Relaxed crystal structures

Cs2W2O7 (P-1), relaxed in r2SCAN:
{"group": "P-1", "cell": {"a": 8.104, "b": 8.269, "c": 8.289, "alpha": 60.57, "beta": 89.03, "gamma": 90.57}, "sites": [["Cs", "2i", 0.1291, 0.2286, 0.3098], ["Cs", "2i", 0.3881, 0.4898, 0.7218], ["W", "2i", 0.1103, 0.7528, 0.193], ["W", "2i", 0.3648, 0.9347, 0.7834], ["O", "2i", 0.0312, 0.3485, 0.8906], ["O", "2i", 0.0042, 0.8734, 0.2858], ["O", "2i", 0.2363, 0.8584, 0.6655], ["O", "2i", 0.2219, 0.5711, 0.3651], ["O", "2i", 0.2611, 0.9114, 0.0013], ["O", "2i", 0.4317, 0.1634, 0.6323], ["O", "2i", 0.4668, 0.215, 0.1455]]}

Cs2W2O7 (P21/c), relaxed in r2SCAN:
{"group": "P2_1/c", "cell": {"a": 4.023, "b": 15.304, "c": 6.085, "beta": 90.39}, "sites": [["Cs", "4e", 0.4854, 0.1736, 0.1807], ["W", "4e", 0.0649, 0.5561, 0.7836], ["O", "2a", 0, 0, 0], ["O", "4e", 0.005, 0.6664, 0.7044], ["O", "4e", 0.0089, 0.5712, 0.0876], ["O", "4e", 0.4933, 0.0492, 0.7235]]}

K2W2O7 (Cmce), relaxed in r2SCAN:
{"group": "Cmce", "cell": {"a": 7.343, "b": 13.216, "c": 15.659}, "sites": [["K", "8d", 0.2612, 0, 0], ["K", "8f", 0, 0.3305, 0.332], ["W", "8e", 0.25, 0.0873, 0.25], ["W", "8f", 0, 0.2352, 0.0934], ["O", "16g", 0.2047, 0.0037, 0.1666], ["O", "16g", 0.1973, 0.2181, 0.1608], ["O", "8f", 0, 0.1181, 0.2788], ["O", "8f", 0, 0.1467, 0.0086], ["O", "8f", 0, 0.3576, 0.0502]]}

Cs2Mo2O7 (P-1), relaxed in r2SCAN:
{"group": "P-1", "cell": {"a": 8.142, "b": 8.236, "c": 8.298, "alpha": 60.39, "beta": 88.84, "gamma": 90.22}, "sites": [["Cs", "2i", 0.1357, 0.2205, 0.2979], ["Cs", "2i", 0.3715, 0.4998, 0.7131], ["Mo", "2i", 0.1257, 0.7421, 0.1988], ["Mo", "2i", 0.3649, 0.9369, 0.7902], ["O", "2i", 0.0222, 0.3509, 0.8825], ["O", "2i", 0.0342, 0.8312, 0.3284], ["O", "2i", 0.2331, 0.8714, 0.6696], ["O", "2i", 0.2555, 0.5611, 0.3363], ["O", "2i", 0.2503, 0.9304, -0.0047], ["O", "2i", 0.4444, 0.1588, 0.6423], ["O", "2i", 0.4793, 0.2269, 0.1278]]}

Rb2W2O7 (P-1), relaxed in r2SCAN:
{"group": "P-1", "cell": {"a": 7.375, "b": 7.356, "c": 7.771, "alpha": 67.98, "beta": 81.93, "gamma": 86.52}, "sites": [["Rb", "2i", 0.1184, 0.2417, 0.4339], ["Rb", "2i", 0.3217, 0.6717, 0.856], ["W", "2i", 0.152, 0.1593, 0.9498], ["W", "2i", 0.4117, 0.763, 0.295], ["O", "2i", 0.0343, 0.9543, 0.8584], ["O", "2i", 0.0445, 0.3681, 0.8044], ["O", "2i", 0.2797, 0.8214, 0.4743], ["O", "2i", 0.2898, 0.2623, 0.0575], ["O", "2i", 0.3104, 0.8852, 0.0868], ["O", "2i", 0.3504, 0.1526, 0.7399], ["O", "2i", 0.405, 0.511, 0.3385]]}

Fr2Mo2O7 (P-1), relaxed in r2SCAN:
{"group": "P-1", "cell": {"a": 8.279, "b": 8.379, "c": 8.414, "alpha": 60.31, "beta": 88.79, "gamma": 89.97}, "sites": [["Fr", "2i", 0.1399, 0.2217, 0.2965], ["Fr", "2i", 0.3682, 0.5007, 0.7136], ["Mo", "2i", 0.1275, 0.7454, 0.1964], ["Mo", "2i", 0.3594, 0.9389, 0.7922], ["O", "2i", 0.0181, 0.347, 0.882], ["O", "2i", 0.0384, 0.8304, 0.3272], ["O", "2i", 0.2303, 0.8725, 0.6748], ["O", "2i", 0.2584, 0.569, 0.3293], ["O", "2i", 0.2463, 0.9332, 0.9942], ["O", "2i", 0.4355, 0.1573, 0.6441], ["O", "2i", 0.4859, 0.2209, 0.1265]]}
